Relaxed crystal structures

Ni2B (I4/mcm), relaxed in r2SCAN:
{"group": "I4/mcm", "cell": {"a": 4.928, "c": 4.212}, "sites": [["Ni", "8h", 0.1689, 0.6689, 0], ["B", "4a", 0, 0, 0.25]]}

NiB (Cmcm), relaxed in r2SCAN:
{"group": "Cmcm", "cell": {"a": 2.918, "b": 7.307, "c": 2.964}, "sites": [["Ni", "4c", 0, 0.1467, 0.25], ["B", "4c", 0, 0.432, 0.25]]}

FeNiB2 (Amm2), relaxed in r2SCAN:
{"group": "Amm2", "cell": {"a": 2.965, "b": 2.92, "c": 7.362}, "sites": [["Ni", "2a", 0, 0, 0.146], ["Fe", "2b", 0.5, 0, 0.8593], ["B", "2a", 0, 0, 0.4329], ["B", "2b", 0.5, 0, 0.5732]]}

Ni5CuB6 (Amm2), relaxed in r2SCAN:
{"group": "Amm2", "cell": {"a": 2.968, "b": 8.859, "c": 7.351}, "sites": [["Cu", "2a", 0, 0, 0.146], ["Ni", "4d", 0, 0.332, 0.1458], ["Ni", "2b", 0.5, 0, 0.8562], ["Ni", "4e", 0.5, 0.3405, 0.8493], ["B", "2a", 0, 0, 0.4394], ["B", "4d", 0, 0.3286, 0.4276], ["B", "2b", 0.5, 0, 0.5707], ["B", "4e", 0.5, 0.3253, 0.5586]]}

Ni11CuB12 (Cm), relaxed in r2SCAN:
{"group": "Cm", "cell": {"a": 11.458, "b": 5.932, "c": 5.729, "beta": 100.41}, "sites": [["Cu", "2a", -0.002, 0, -0.0038], ["Ni", "2a", 0.1665, 0, 0.667], ["Ni", "2a", 0.3338, 0, 0.333], ["Ni", "2a", 0.5017, 0, 0.0025], ["Ni", "2a", 0.6658, 0, 0.6669], ["Ni", "2a", 0.8333, 0, 0.3312], ["Ni", "4b", 0.1458, 0.2479, 0.2914], ["Ni", "4b", 0.3157, 0.2492, 0.958], ["Ni", "4b", 0.4791, 0.2494, 0.6313], ["B", "2a", 0.8527, 0, 0.7053], ["B", "2a", 0.0231, 0, 0.3874], ["B", "2a", 0.1931, 0, 0.0457], ["B", "2a", 0.3576, 0, 0.7147], ["B", "2a", 0.5243, 0, 0.3829], ["B", "2a", 0.6923, 0, 0.0488], ["B", "4b", 0.7884, 0.2512, 0.5767], ["B", "4b", 0.956, 0.2514, 0.253], ["B", "4b", 0.1266, 0.2517, 0.9118]]}
